Relaxed structures from a DFT study of Rh(C2H4)(CO)2 adsorbed on Al/Rh-terminated RhAl(110)

They can include metastable forms and reference structures, such as a clean host or a free molecule. Learned potentials proposed many of the starting structures, and made any amorphous part.

A slab (Al32C4H4O2Rh33), relaxed in rev-vdW-DF2 with the first 32 atoms held:
75
Lattice="10.3569 0 0 -3.4523 9.7646 0 0 0 25" pbc="T T F"
Rh 0.863 1.221 6
Al 3.452 1.221 6
Rh 6.042 1.221 6
Al 8.631 1.221 6
Al 0 3.662 6
Rh 2.589 3.662 6
Al 5.178 3.662 6
Rh 7.768 3.662 6
Rh -0.863 6.103 6
Al 1.726 6.103 6
Rh 4.315 6.103 6
Al 6.905 6.103 6
Al -1.726 8.544 6
Rh 0.863 8.544 6
Al 3.452 8.544 6
Rh 6.042 8.544 6
Al 0 0 8.114
Rh 2.589 0 8.114
Al 5.178 0 8.114
Rh 7.768 0 8.114
Rh -0.863 2.441 8.114
Al 1.726 2.441 8.114
Rh 4.315 2.441 8.114
Al 6.905 2.441 8.114
Al -1.726 4.882 8.114
Rh 0.863 4.882 8.114
Al 3.452 4.882 8.114
Rh 6.042 4.882 8.114
Rh -2.589 7.324 8.114
Al 0 7.324 8.114
Rh 2.589 7.324 8.114
Al 5.179 7.324 8.114
Rh 0.862 1.223 10.185
Rh 6.038 1.216 10.202
Rh 2.638 3.63 10.222
Al 0.014 3.668 10.242
Rh 7.771 3.666 10.184
Rh -0.863 6.103 10.175
Al 1.725 6.088 10.236
Rh 4.318 6.103 10.184
Al 6.906 6.118 10.242
Al -1.74 8.538 10.237
Rh 0.859 8.539 10.184
Rh 5.995 8.579 10.222
Al 3.45 1.208 10.261
Al 8.634 1.238 10.256
Al 5.194 3.671 10.256
Al 3.441 8.537 10.261
Rh -0.831 2.461 12.248
Rh 0.872 4.881 12.242
Rh 6.05 4.919 12.248
Rh 2.581 7.282 12.241
Rh 7.763 7.332 12.242
Rh -0.9 9.743 12.241
Al 6.954 2.51 12.331
Rh 7.781 0.007 12.403
Al 1.722 2.448 12.444
Rh 4.317 2.457 12.402
Al -1.7 4.918 12.447
Al 3.443 4.889 12.446
Al 5.186 7.322 12.444
Al 1.657 9.668 12.367
Al -3.444 9.758 12.446
Al -0.026 7.287 12.455
Rh 6.001 1.164 14.241
C 7.726 0.07 14.449
C 4.4 2.432 14.448
O 3.806 2.909 15.346
O 4.916 9.427 15.347
H 2.012 8.571 15.664
H 0.5 9.641 15.662
C 1.579 9.562 15.813
C 5.735 0.791 16.47
H 6.735 0.599 16.858
H 5.221 1.671 16.857

A slab (Al32C4H4O2Rh33), relaxed in rev-vdW-DF2 with the first 32 atoms held:
75
Lattice="10.3569 0 0 -3.4523 9.7646 0 0 0 25" pbc="T T F"
Rh 0.863 1.221 6
Al 3.452 1.221 6
Rh 6.042 1.221 6
Al 8.631 1.221 6
Al 0 3.662 6
Rh 2.589 3.662 6
Al 5.178 3.662 6
Rh 7.768 3.662 6
Rh -0.863 6.103 6
Al 1.726 6.103 6
Rh 4.315 6.103 6
Al 6.905 6.103 6
Al -1.726 8.544 6
Rh 0.863 8.544 6
Al 3.452 8.544 6
Rh 6.042 8.544 6
Al 0 0 8.114
Rh 2.589 0 8.114
Al 5.178 0 8.114
Rh 7.768 0 8.114
Rh -0.863 2.441 8.114
Al 1.726 2.441 8.114
Rh 4.315 2.441 8.114
Al 6.905 2.441 8.114
Al -1.726 4.882 8.114
Rh 0.863 4.882 8.114
Al 3.452 4.882 8.114
Rh 6.042 4.882 8.114
Rh -2.589 7.324 8.114
Al 0 7.324 8.114
Rh 2.589 7.324 8.114
Al 5.179 7.324 8.114
Rh 0.861 1.221 10.184
Al 3.454 1.236 10.236
Rh 6.042 1.221 10.175
Al 8.629 1.206 10.242
Rh 2.541 3.694 10.222
Al 5.165 3.656 10.242
Rh 7.765 3.658 10.184
Rh -0.859 6.108 10.202
Rh 4.317 6.101 10.184
Rh 0.867 8.55 10.183
Rh 6.088 8.509 10.222
Al 3.466 8.551 10.236
Al -0.015 3.653 10.256
Al 1.729 6.116 10.261
Al 6.902 6.086 10.256
Al -1.715 8.551 10.261
Rh 2.598 0.042 12.241
Rh 4.307 2.443 12.242
Rh 9.486 2.405 12.248
Rh 6.01 4.863 12.248
Rh 2.626 7.345 12.241
Rh 4.32 9.757 12.242
Al 8.582 4.814 12.333
Al 10.35 0.003 12.444
Al 1.735 2.436 12.446
Al 6.879 2.406 12.447
Rh 0.861 4.867 12.403
Al 3.457 4.877 12.444
Al 5.17 7.33 12.446
Rh 7.754 7.317 12.403
Al 0.069 7.421 12.365
Al 5.204 0.037 12.455
Rh -0.82 6.165 14.241
C 0.779 4.894 14.449
C -2.546 7.256 14.449
O 1.372 4.416 15.348
O 7.167 7.662 15.348
H 1.234 7.469 15.639
H -0.281 8.535 15.641
C 0.156 7.546 15.796
C -0.54 6.556 16.466
H -0.022 5.681 16.857
H -1.538 6.75 16.858

A slab (Al32C4H4O2Rh33), relaxed in rev-vdW-DF2 with the first 32 atoms held:
75
Lattice="10.3569 0 0 -3.4523 9.7646 0 0 0 25" pbc="T T F"
Rh 0.863 1.221 6
Al 3.452 1.221 6
Rh 6.042 1.221 6
Al 8.631 1.221 6
Al 0 3.662 6
Rh 2.589 3.662 6
Al 5.178 3.662 6
Rh 7.768 3.662 6
Rh -0.863 6.103 6
Al 1.726 6.103 6
Rh 4.315 6.103 6
Al 6.905 6.103 6
Al -1.726 8.544 6
Rh 0.863 8.544 6
Al 3.452 8.544 6
Rh 6.042 8.544 6
Al 0 0 8.114
Rh 2.589 0 8.114
Al 5.178 0 8.114
Rh 7.768 0 8.114
Rh -0.863 2.441 8.114
Al 1.726 2.441 8.114
Rh 4.315 2.441 8.114
Al 6.905 2.441 8.114
Al -1.726 4.882 8.114
Rh 0.863 4.882 8.114
Al 3.452 4.882 8.114
Rh 6.042 4.882 8.114
Rh -2.589 7.324 8.114
Al 0 7.324 8.114
Rh 2.589 7.324 8.114
Al 5.179 7.324 8.114
Rh 0.863 1.221 10.175
Al 3.451 1.205 10.236
Rh 6.044 1.22 10.185
Al 8.632 1.236 10.242
Al -0.014 3.655 10.237
Rh 2.586 3.657 10.184
Rh 7.721 3.697 10.222
Rh -0.864 6.105 10.184
Rh 4.312 6.098 10.201
Rh 0.912 8.512 10.222
Rh 6.045 8.548 10.184
Al -1.712 8.55 10.242
Al 5.167 3.655 10.261
Al 1.724 6.089 10.261
Al 6.908 6.12 10.256
Al 3.467 8.553 10.256
Rh 7.776 0.037 12.248
Rh 4.308 2.4 12.242
Rh 9.489 2.449 12.242
Rh 0.827 4.861 12.241
Rh -2.557 7.343 12.248
Rh -0.854 9.763 12.242
Al 5.227 7.393 12.331
Al 0.026 0.036 12.447
Al 5.17 0.006 12.446
Al 6.912 2.439 12.444
Al 3.384 4.784 12.37
Al -1.717 4.876 12.446
Rh 6.055 4.889 12.402
Al -0.004 7.33 12.444
Rh 2.591 7.337 12.403
Al 1.701 2.405 12.456
Rh 4.277 6.048 14.242
C 6.005 4.959 14.447
C 2.668 7.304 14.449
O 6.653 4.555 15.345
O 2.064 7.772 15.347
H 3.764 3.7 15.697
H 2.248 4.761 15.699
C 3.329 4.691 15.84
C 4.033 5.696 16.477
H 5.038 5.513 16.857
H 3.518 6.577 16.859

A slab (Al32C4H4O2Rh33), relaxed in rev-vdW-DF2 with the first 32 atoms held:
75
Lattice="10.3569 0 0 -3.4523 9.7646 0 0 0 25" pbc="T T F"
Rh 0.863 1.221 6
Al 3.452 1.221 6
Rh 6.042 1.221 6
Al 8.631 1.221 6
Al 0 3.662 6
Rh 2.589 3.662 6
Al 5.178 3.662 6
Rh 7.768 3.662 6
Rh -0.863 6.103 6
Al 1.726 6.103 6
Rh 4.315 6.103 6
Al 6.905 6.103 6
Al -1.726 8.544 6
Rh 0.863 8.544 6
Al 3.452 8.544 6
Rh 6.042 8.544 6
Al 0 0 8.114
Rh 2.589 0 8.114
Al 5.178 0 8.114
Rh 7.768 0 8.114
Rh -0.863 2.441 8.114
Al 1.726 2.441 8.114
Rh 4.315 2.441 8.114
Al 6.905 2.441 8.114
Al -1.726 4.882 8.114
Rh 0.863 4.882 8.114
Al 3.452 4.882 8.114
Rh 6.042 4.882 8.114
Rh -2.589 7.324 8.114
Al 0 7.324 8.114
Rh 2.589 7.324 8.114
Al 5.179 7.324 8.114
Rh 0.835 1.244 10.207
Al 3.453 1.22 10.234
Rh 6.043 1.216 10.179
Rh 7.791 3.64 10.201
Rh 2.557 3.68 10.208
Al 5.178 3.666 10.234
Rh -0.835 6.087 10.202
Rh 4.308 6.106 10.182
Al 6.904 6.103 10.24
Al -1.73 8.543 10.234
Rh 0.868 8.543 10.18
Al 3.452 8.544 10.248
Rh 6.035 8.55 10.182
Al 8.62 1.21 10.259
Al -0.005 3.666 10.286
Al 1.732 6.116 10.26
Rh 4.333 2.448 12.23
Rh 6.027 4.889 12.24
Rh 7.756 7.334 12.241
Rh -0.864 9.745 12.23
Rh 2.589 7.335 12.259
Rh 4.303 9.76 12.258
Al 5.168 0.007 12.43
Al 1.788 2.396 12.359
Rh 9.42 2.442 12.416
Al 6.865 2.452 12.425
Rh 0.838 4.947 12.421
Al 3.464 4.884 12.418
Al 8.573 4.923 12.402
Al 5.18 7.322 12.442
Al -0.023 7.355 12.426
Al 6.906 9.752 12.418
C 9.317 2.413 14.457
Rh 0.858 3.045 14.488
C 0.836 5.047 14.463
O 8.542 2.251 15.332
O 0.737 5.829 15.341
H 1.753 0.861 15.816
H 3.208 2.897 15.826
C 1.374 1.808 16.209
C 2.187 2.946 16.214
H 0.508 1.734 16.869
H 1.972 3.785 16.879

A slab (Al32C4H4O2Rh33), relaxed in rev-vdW-DF2 with the first 32 atoms held:
75
Lattice="10.3569 0 0 -3.4523 9.7646 0 0 0 25" pbc="T T F"
Rh 0.863 1.221 6
Al 3.452 1.221 6
Rh 6.042 1.221 6
Al 8.631 1.221 6
Al 0 3.662 6
Rh 2.589 3.662 6
Al 5.178 3.662 6
Rh 7.768 3.662 6
Rh -0.863 6.103 6
Al 1.726 6.103 6
Rh 4.315 6.103 6
Al 6.905 6.103 6
Al -1.726 8.544 6
Rh 0.863 8.544 6
Al 3.452 8.544 6
Rh 6.042 8.544 6
Al 0 0 8.114
Rh 2.589 0 8.114
Al 5.178 0 8.114
Rh 7.768 0 8.114
Rh -0.863 2.441 8.114
Al 1.726 2.441 8.114
Rh 4.315 2.441 8.114
Al 6.905 2.441 8.114
Al -1.726 4.882 8.114
Rh 0.863 4.882 8.114
Al 3.452 4.882 8.114
Rh 6.042 4.882 8.114
Rh -2.589 7.324 8.114
Al 0 7.324 8.114
Rh 2.589 7.324 8.114
Al 5.179 7.324 8.114
Rh 0.866 1.221 10.186
Al 3.456 1.238 10.24
Rh 6.041 1.22 10.177
Al 8.629 1.204 10.237
Rh 2.542 3.697 10.222
Al 5.163 3.655 10.237
Rh 7.761 3.653 10.178
Rh -0.867 6.097 10.21
Rh 4.315 6.106 10.186
Rh 0.863 8.544 10.19
Rh 6.09 8.512 10.222
Al 3.467 8.553 10.24
Al -0.009 3.653 10.252
Al 1.73 6.121 10.257
Al 6.898 6.092 10.251
Al -1.71 8.554 10.257
Rh 2.602 0.044 12.241
Rh 7.776 -0.001 12.244
Rh 4.312 2.449 12.244
Rh 9.49 2.409 12.238
Rh 6.011 4.868 12.238
Rh 2.626 7.35 12.242
Al 8.568 4.795 12.315
Al 10.34 0.019 12.439
Rh 0.902 4.909 12.41
Al 3.475 4.874 12.44
Rh -2.578 7.371 12.409
Al 0.045 7.387 12.372
Al 5.202 0.034 12.455
Al 1.736 2.45 12.458
Al 6.879 2.405 12.457
Al 5.183 7.336 12.458
Rh -0.996 5.917 14.252
C 0.958 5.277 14.4
C -2.242 7.554 14.397
O 1.71 5.325 15.306
O -2.44 8.283 15.3
H 9.104 3.396 15.361
H 7.058 4.855 15.356
C -1.256 4.365 15.868
C 7.973 5.169 15.865
H -0.464 4.522 16.602
H 7.861 5.97 16.598
